Relaxed structures from a DFT study of NH2 adsorbed on Ir(111) precovered with 7.8 NH per nm²

They can include metastable forms and reference structures, such as a clean host or a free molecule. Learned potentials proposed many of the starting structures, and made any amorphous part.

A slab (H10Ir96N9), relaxed in rev-vdW-DF2 with the first 64 atoms held:
115
Lattice="10.9144 0 0 -5.4572 9.4522 0 0 0 27.5" pbc="T T F"
Ir 1.364 0.788 6
Ir 4.093 0.788 6
Ir 6.822 0.788 6
Ir 9.55 0.788 6
Ir 0 3.151 6
Ir 2.729 3.151 6
Ir 5.457 3.151 6
Ir 8.186 3.151 6
Ir -1.364 5.514 6
Ir 1.364 5.514 6
Ir 4.093 5.514 6
Ir 6.822 5.514 6
Ir -2.729 7.877 6
Ir 0 7.877 6
Ir 2.729 7.877 6
Ir 5.457 7.877 6
Ir 0 0 8.228
Ir 2.729 0 8.228
Ir 5.457 0 8.228
Ir 8.186 0 8.228
Ir -1.364 2.363 8.228
Ir 1.364 2.363 8.228
Ir 4.093 2.363 8.228
Ir 6.822 2.363 8.228
Ir -2.729 4.726 8.228
Ir 0 4.726 8.228
Ir 2.729 4.726 8.228
Ir 5.457 4.726 8.228
Ir -4.093 7.089 8.228
Ir -1.364 7.089 8.228
Ir 1.364 7.089 8.228
Ir 4.093 7.089 8.228
Ir 0 1.575 10.456
Ir 2.729 1.575 10.456
Ir 5.457 1.575 10.456
Ir 8.186 1.575 10.456
Ir -1.364 3.938 10.456
Ir 1.364 3.938 10.456
Ir 4.093 3.938 10.456
Ir 6.822 3.938 10.456
Ir -2.729 6.301 10.456
Ir 0 6.301 10.456
Ir 2.729 6.301 10.456
Ir 5.457 6.301 10.456
Ir -4.093 8.665 10.456
Ir -1.364 8.665 10.456
Ir 1.364 8.665 10.456
Ir 4.093 8.665 10.456
Ir 1.364 0.788 12.684
Ir 4.093 0.788 12.684
Ir 6.822 0.788 12.684
Ir 9.55 0.788 12.684
Ir 0 3.151 12.684
Ir 2.729 3.151 12.684
Ir 5.457 3.151 12.684
Ir 8.186 3.151 12.684
Ir -1.364 5.514 12.684
Ir 1.364 5.514 12.684
Ir 4.093 5.514 12.684
Ir 6.822 5.514 12.684
Ir -2.729 7.877 12.684
Ir 0 7.877 12.684
Ir 2.729 7.877 12.684
Ir 5.457 7.877 12.684
Ir 2.74 0.009 14.917
Ir 5.446 0.006 14.902
Ir 4.089 2.349 14.886
Ir 9.549 2.347 14.886
Ir 1.367 2.357 14.922
Ir 6.823 2.353 14.913
Ir -2.713 4.741 14.898
Ir 0.001 4.74 14.899
Ir 5.452 4.715 14.863
Ir 2.744 4.752 14.908
Ir -4.087 7.114 14.9
Ir -1.363 7.074 14.917
Ir 1.366 7.105 14.914
Ir 4.101 7.072 14.909
Ir -5.454 9.449 14.949
Ir 2.728 9.448 14.926
Ir -1.352 3.925 17.087
Ir 4.122 3.931 17.088
Ir 1.394 3.966 17.058
Ir 6.818 3.953 17.059
Ir 5.491 6.256 17.088
Ir 4.106 8.573 17.117
Ir -0.021 1.603 17.205
Ir 2.773 1.623 17.222
Ir 5.444 1.617 17.224
Ir 8.248 1.597 17.203
Ir -0.008 6.221 17.249
Ir -4.152 8.667 17.235
Ir -1.366 8.666 17.192
Ir 1.39 8.693 17.173
Ir -2.696 6.208 17.267
Ir 2.847 6.301 17.354
N 1.353 0.836 18.44
N 6.87 0.834 18.434
N 6.76 5.413 18.448
N -2.75 7.854 18.413
N 0.03 7.86 18.401
N -1.351 2.465 18.476
N 4.106 2.481 18.491
N 1.407 5.392 18.457
N 3.56 7.567 18.897
H -2.726 7.874 19.439
H 0.022 7.881 19.429
H 1.337 0.853 19.466
H 6.863 0.85 19.462
H -1.354 2.441 19.502
H 4.106 2.473 19.517
H 1.384 5.372 19.482
H 6.769 5.391 19.472
H 4.326 7.178 19.453
H 2.838 7.984 19.493

A slab (H10Ir96N9), relaxed in rev-vdW-DF2 with the first 64 atoms held:
115
Lattice="10.9144 0 0 -5.4572 9.4522 0 0 0 27.5" pbc="T T F"
Ir 1.364 0.788 6
Ir 4.093 0.788 6
Ir 6.822 0.788 6
Ir 9.55 0.788 6
Ir 0 3.151 6
Ir 2.729 3.151 6
Ir 5.457 3.151 6
Ir 8.186 3.151 6
Ir -1.364 5.514 6
Ir 1.364 5.514 6
Ir 4.093 5.514 6
Ir 6.822 5.514 6
Ir -2.729 7.877 6
Ir 0 7.877 6
Ir 2.729 7.877 6
Ir 5.457 7.877 6
Ir 0 0 8.228
Ir 2.729 0 8.228
Ir 5.457 0 8.228
Ir 8.186 0 8.228
Ir -1.364 2.363 8.228
Ir 1.364 2.363 8.228
Ir 4.093 2.363 8.228
Ir 6.822 2.363 8.228
Ir -2.729 4.726 8.228
Ir 0 4.726 8.228
Ir 2.729 4.726 8.228
Ir 5.457 4.726 8.228
Ir -4.093 7.089 8.228
Ir -1.364 7.089 8.228
Ir 1.364 7.089 8.228
Ir 4.093 7.089 8.228
Ir 0 1.575 10.456
Ir 2.729 1.575 10.456
Ir 5.457 1.575 10.456
Ir 8.186 1.575 10.456
Ir -1.364 3.938 10.456
Ir 1.364 3.938 10.456
Ir 4.093 3.938 10.456
Ir 6.822 3.938 10.456
Ir -2.729 6.301 10.456
Ir 0 6.301 10.456
Ir 2.729 6.301 10.456
Ir 5.457 6.301 10.456
Ir -4.093 8.665 10.456
Ir -1.364 8.665 10.456
Ir 1.364 8.665 10.456
Ir 4.093 8.665 10.456
Ir 1.364 0.788 12.684
Ir 4.093 0.788 12.684
Ir 6.822 0.788 12.684
Ir 9.55 0.788 12.684
Ir 0 3.151 12.684
Ir 2.729 3.151 12.684
Ir 5.457 3.151 12.684
Ir 8.186 3.151 12.684
Ir -1.364 5.514 12.684
Ir 1.364 5.514 12.684
Ir 4.093 5.514 12.684
Ir 6.822 5.514 12.684
Ir -2.729 7.877 12.684
Ir 0 7.877 12.684
Ir 2.729 7.877 12.684
Ir 5.457 7.877 12.684
Ir 0.007 0.001 14.862
Ir 5.46 0.008 14.891
Ir 1.372 2.351 14.928
Ir 4.104 2.359 14.887
Ir 6.821 2.358 14.899
Ir 9.544 2.36 14.907
Ir 0.011 4.731 14.864
Ir 2.73 4.73 14.893
Ir 5.455 4.728 14.938
Ir 8.185 4.716 14.908
Ir -4.086 7.092 14.861
Ir -1.367 7.093 14.923
Ir 1.371 7.085 14.901
Ir 2.735 9.445 14.931
Ir -2.721 9.451 14.944
Ir 4.094 7.087 14.96
Ir -0.009 1.548 17.109
Ir -1.332 3.942 17.071
Ir 4.058 3.946 17.103
Ir -2.745 6.293 17.103
Ir 1.366 8.619 17.108
Ir -4.086 8.658 17.142
Ir 5.467 1.572 17.199
Ir 8.16 1.575 17.202
Ir 1.336 3.932 17.173
Ir 6.82 3.906 17.201
Ir -0.007 6.261 17.175
Ir 2.761 6.307 17.193
Ir 2.635 1.544 17.267
Ir 5.433 6.237 17.257
Ir -1.426 8.574 17.264
Ir 4.037 8.65 17.255
N 4.073 0.758 18.421
N 9.57 0.844 18.443
N 2.728 3.211 18.432
N -0.039 4.691 18.445
N 6.898 5.49 18.445
N 0.065 7.829 18.432
N 5.484 7.881 18.424
N 6.805 2.353 18.488
N 2.636 6.227 19.242
H 4.093 0.766 19.447
H 5.473 7.876 19.449
H 9.545 0.856 19.467
H 6.823 2.365 19.515
H 2.655 3.266 19.454
H 0.095 4.765 19.462
H 6.892 5.458 19.47
H 0.075 7.741 19.454
H 3.483 5.769 19.602
H 2.655 7.188 19.607

A slab (H10Ir96N9), relaxed in rev-vdW-DF2 with the first 64 atoms held:
115
Lattice="10.9144 0 0 -5.4572 9.4522 0 0 0 27.5" pbc="T T F"
Ir 1.364 0.788 6
Ir 4.093 0.788 6
Ir 6.822 0.788 6
Ir 9.55 0.788 6
Ir 0 3.151 6
Ir 2.729 3.151 6
Ir 5.457 3.151 6
Ir 8.186 3.151 6
Ir -1.364 5.514 6
Ir 1.364 5.514 6
Ir 4.093 5.514 6
Ir 6.822 5.514 6
Ir -2.729 7.877 6
Ir 0 7.877 6
Ir 2.729 7.877 6
Ir 5.457 7.877 6
Ir 0 0 8.228
Ir 2.729 0 8.228
Ir 5.457 0 8.228
Ir 8.186 0 8.228
Ir -1.364 2.363 8.228
Ir 1.364 2.363 8.228
Ir 4.093 2.363 8.228
Ir 6.822 2.363 8.228
Ir -2.729 4.726 8.228
Ir 0 4.726 8.228
Ir 2.729 4.726 8.228
Ir 5.457 4.726 8.228
Ir -4.093 7.089 8.228
Ir -1.364 7.089 8.228
Ir 1.364 7.089 8.228
Ir 4.093 7.089 8.228
Ir 0 1.575 10.456
Ir 2.729 1.575 10.456
Ir 5.457 1.575 10.456
Ir 8.186 1.575 10.456
Ir -1.364 3.938 10.456
Ir 1.364 3.938 10.456
Ir 4.093 3.938 10.456
Ir 6.822 3.938 10.456
Ir -2.729 6.301 10.456
Ir 0 6.301 10.456
Ir 2.729 6.301 10.456
Ir 5.457 6.301 10.456
Ir -4.093 8.665 10.456
Ir -1.364 8.665 10.456
Ir 1.364 8.665 10.456
Ir 4.093 8.665 10.456
Ir 1.364 0.788 12.684
Ir 4.093 0.788 12.684
Ir 6.822 0.788 12.684
Ir 9.55 0.788 12.684
Ir 0 3.151 12.684
Ir 2.729 3.151 12.684
Ir 5.457 3.151 12.684
Ir 8.186 3.151 12.684
Ir -1.364 5.514 12.684
Ir 1.364 5.514 12.684
Ir 4.093 5.514 12.684
Ir 6.822 5.514 12.684
Ir -2.729 7.877 12.684
Ir 0 7.877 12.684
Ir 2.729 7.877 12.684
Ir 5.457 7.877 12.684
Ir 10.912 0.002 14.904
Ir -1.363 2.366 14.888
Ir 1.355 2.376 14.937
Ir 4.081 2.352 14.883
Ir 6.829 2.374 14.92
Ir -0.003 4.736 14.892
Ir 2.736 4.715 14.926
Ir 5.457 4.736 14.891
Ir 8.183 4.721 14.94
Ir -4.089 7.08 14.926
Ir -1.357 7.076 14.887
Ir 1.373 7.077 14.916
Ir 4.097 7.086 14.891
Ir -2.712 9.445 14.873
Ir 0.023 9.439 14.916
Ir 2.722 9.446 14.898
Ir 5.44 1.534 17.116
Ir 2.767 1.553 17.135
Ir 8.163 1.562 17.116
Ir -1.367 3.926 17.123
Ir 4.104 3.863 17.117
Ir -4.037 8.681 17.08
Ir -1.331 8.69 17.093
Ir -2.681 6.318 17.182
Ir -0.012 6.333 17.212
Ir 2.787 6.295 17.168
Ir 5.468 6.314 17.217
Ir 4.087 8.625 17.165
Ir 1.35 8.719 17.15
Ir 1.437 3.944 17.269
Ir 6.876 3.858 17.276
Ir 0.017 1.552 17.357
N 9.42 0.73 18.434
N 5.416 3.05 18.437
N 6.871 5.512 18.43
N 1.412 5.585 18.435
N 1.518 0.691 18.462
N -0.032 3.236 18.451
N 4.088 7.096 18.465
N -1.367 7.196 18.453
N 1.455 8.681 19.203
H 9.36 0.625 19.454
H 1.542 0.688 19.486
H 5.397 3.042 19.461
H -0.021 3.244 19.478
H 1.465 5.63 19.459
H 6.875 5.553 19.455
H -1.404 7.171 19.48
H 3.971 7.159 19.485
H 6.681 0.166 19.555
H 0.727 8.063 19.579

A slab (H10Ir96N9), relaxed in rev-vdW-DF2 with the first 64 atoms held:
115
Lattice="10.9144 0 0 -5.4572 9.4522 0 0 0 27.5" pbc="T T F"
Ir 1.364 0.788 6
Ir 4.093 0.788 6
Ir 6.822 0.788 6
Ir 9.55 0.788 6
Ir 0 3.151 6
Ir 2.729 3.151 6
Ir 5.457 3.151 6
Ir 8.186 3.151 6
Ir -1.364 5.514 6
Ir 1.364 5.514 6
Ir 4.093 5.514 6
Ir 6.822 5.514 6
Ir -2.729 7.877 6
Ir 0 7.877 6
Ir 2.729 7.877 6
Ir 5.457 7.877 6
Ir 0 0 8.228
Ir 2.729 0 8.228
Ir 5.457 0 8.228
Ir 8.186 0 8.228
Ir -1.364 2.363 8.228
Ir 1.364 2.363 8.228
Ir 4.093 2.363 8.228
Ir 6.822 2.363 8.228
Ir -2.729 4.726 8.228
Ir 0 4.726 8.228
Ir 2.729 4.726 8.228
Ir 5.457 4.726 8.228
Ir -4.093 7.089 8.228
Ir -1.364 7.089 8.228
Ir 1.364 7.089 8.228
Ir 4.093 7.089 8.228
Ir 0 1.575 10.456
Ir 2.729 1.575 10.456
Ir 5.457 1.575 10.456
Ir 8.186 1.575 10.456
Ir -1.364 3.938 10.456
Ir 1.364 3.938 10.456
Ir 4.093 3.938 10.456
Ir 6.822 3.938 10.456
Ir -2.729 6.301 10.456
Ir 0 6.301 10.456
Ir 2.729 6.301 10.456
Ir 5.457 6.301 10.456
Ir -4.093 8.665 10.456
Ir -1.364 8.665 10.456
Ir 1.364 8.665 10.456
Ir 4.093 8.665 10.456
Ir 1.364 0.788 12.684
Ir 4.093 0.788 12.684
Ir 6.822 0.788 12.684
Ir 9.55 0.788 12.684
Ir 0 3.151 12.684
Ir 2.729 3.151 12.684
Ir 5.457 3.151 12.684
Ir 8.186 3.151 12.684
Ir -1.364 5.514 12.684
Ir 1.364 5.514 12.684
Ir 4.093 5.514 12.684
Ir 6.822 5.514 12.684
Ir -2.729 7.877 12.684
Ir 0 7.877 12.684
Ir 2.729 7.877 12.684
Ir 5.457 7.877 12.684
Ir 2.739 0.002 14.875
Ir 5.438 0.012 14.885
Ir 8.189 0.015 14.89
Ir 10.9 0.013 14.916
Ir 9.548 2.35 14.921
Ir 1.363 2.384 14.903
Ir 4.085 2.35 14.905
Ir 6.82 2.381 14.906
Ir -0.011 4.736 14.92
Ir 5.457 4.719 14.889
Ir -4.081 7.097 14.883
Ir -1.368 7.071 14.881
Ir 1.36 7.081 14.916
Ir 4.095 7.073 14.916
Ir -2.728 4.725 14.957
Ir 2.721 4.742 14.951
Ir 1.345 8.674 17.008
Ir 2.734 1.549 17.14
Ir 4.071 3.882 17.094
Ir 5.505 6.325 17.052
Ir 4.118 8.614 17.111
Ir -4.081 8.668 17.08
Ir -1.366 8.656 17.089
Ir -1.334 3.936 17.197
Ir 1.463 3.942 17.226
Ir -0.031 6.34 17.206
Ir -2.694 6.351 17.213
Ir -0.014 1.468 17.258
Ir 5.375 1.49 17.282
Ir 8.213 1.487 17.267
Ir 2.878 6.338 17.282
Ir 6.789 3.928 17.376
N 1.445 0.686 18.446
N 0.07 3.124 18.4
N 1.412 5.568 18.402
N 6.805 0.62 18.458
N 5.291 3.113 18.479
N 8.265 3.105 18.46
N 6.782 5.655 18.456
N -1.356 7.202 18.491
N 3.515 7.61 18.853
H 0.049 3.142 19.427
H 1.408 5.56 19.429
H 4.257 7.235 19.448
H 2.76 8.026 19.406
H 6.78 0.639 19.484
H 1.448 0.67 19.47
H 5.259 3.106 19.505
H 8.315 3.096 19.488
H 6.798 5.702 19.482
H -1.375 7.202 19.518

A slab (H10Ir96N9), relaxed in rev-vdW-DF2 with the first 64 atoms held:
115
Lattice="10.9144 0 0 -5.4572 9.4522 0 0 0 27.5" pbc="T T F"
Ir 1.364 0.788 6
Ir 4.093 0.788 6
Ir 6.822 0.788 6
Ir 9.55 0.788 6
Ir 0 3.151 6
Ir 2.729 3.151 6
Ir 5.457 3.151 6
Ir 8.186 3.151 6
Ir -1.364 5.514 6
Ir 1.364 5.514 6
Ir 4.093 5.514 6
Ir 6.822 5.514 6
Ir -2.729 7.877 6
Ir 0 7.877 6
Ir 2.729 7.877 6
Ir 5.457 7.877 6
Ir 0 0 8.228
Ir 2.729 0 8.228
Ir 5.457 0 8.228
Ir 8.186 0 8.228
Ir -1.364 2.363 8.228
Ir 1.364 2.363 8.228
Ir 4.093 2.363 8.228
Ir 6.822 2.363 8.228
Ir -2.729 4.726 8.228
Ir 0 4.726 8.228
Ir 2.729 4.726 8.228
Ir 5.457 4.726 8.228
Ir -4.093 7.089 8.228
Ir -1.364 7.089 8.228
Ir 1.364 7.089 8.228
Ir 4.093 7.089 8.228
Ir 0 1.575 10.456
Ir 2.729 1.575 10.456
Ir 5.457 1.575 10.456
Ir 8.186 1.575 10.456
Ir -1.364 3.938 10.456
Ir 1.364 3.938 10.456
Ir 4.093 3.938 10.456
Ir 6.822 3.938 10.456
Ir -2.729 6.301 10.456
Ir 0 6.301 10.456
Ir 2.729 6.301 10.456
Ir 5.457 6.301 10.456
Ir -4.093 8.665 10.456
Ir -1.364 8.665 10.456
Ir 1.364 8.665 10.456
Ir 4.093 8.665 10.456
Ir 1.364 0.788 12.684
Ir 4.093 0.788 12.684
Ir 6.822 0.788 12.684
Ir 9.55 0.788 12.684
Ir 0 3.151 12.684
Ir 2.729 3.151 12.684
Ir 5.457 3.151 12.684
Ir 8.186 3.151 12.684
Ir -1.364 5.514 12.684
Ir 1.364 5.514 12.684
Ir 4.093 5.514 12.684
Ir 6.822 5.514 12.684
Ir -2.729 7.877 12.684
Ir 0 7.877 12.684
Ir 2.729 7.877 12.684
Ir 5.457 7.877 12.684
Ir 0.008 0.003 14.881
Ir 5.462 0.012 14.902
Ir -1.345 2.377 14.906
Ir 1.368 2.358 14.942
Ir 4.082 2.373 14.902
Ir 6.823 2.362 14.918
Ir 0.016 4.716 14.922
Ir 2.736 4.711 14.916
Ir 5.47 4.736 14.909
Ir 8.178 4.725 14.862
Ir -4.094 7.097 14.94
Ir -1.371 7.094 14.907
Ir 1.38 7.077 14.879
Ir 4.098 7.107 14.893
Ir -2.721 9.437 14.92
Ir 2.727 9.437 14.906
Ir 8.184 1.542 17.066
Ir -1.351 3.973 17.101
Ir -2.723 6.276 17.113
Ir 0.054 6.277 17.089
Ir 2.711 6.299 17.108
Ir 1.378 8.625 17.126
Ir -0.044 1.643 17.238
Ir 2.745 1.616 17.173
Ir 5.55 1.558 17.195
Ir 1.326 3.949 17.181
Ir 4.051 3.907 17.203
Ir 6.895 3.952 17.198
Ir 5.46 6.287 17.22
Ir -1.376 8.55 17.248
Ir -4.049 8.651 17.266
Ir 4.023 8.66 17.295
N 4.132 0.759 18.375
N 1.379 0.868 18.416
N 5.513 3.15 18.416
N 4 5.506 18.414
N 0.082 7.768 18.441
N 9.444 0.872 18.464
N -2.631 4.768 18.458
N 5.472 7.849 18.456
N 1.329 3.959 19.243
H 4.117 0.801 19.4
H 1.411 0.941 19.441
H 5.502 3.143 19.442
H 4.014 5.493 19.44
H 9.436 0.897 19.489
H -2.645 4.764 19.484
H 0.087 7.764 19.465
H 5.478 7.833 19.482
H 0.361 3.809 19.558
H 1.567 4.909 19.556
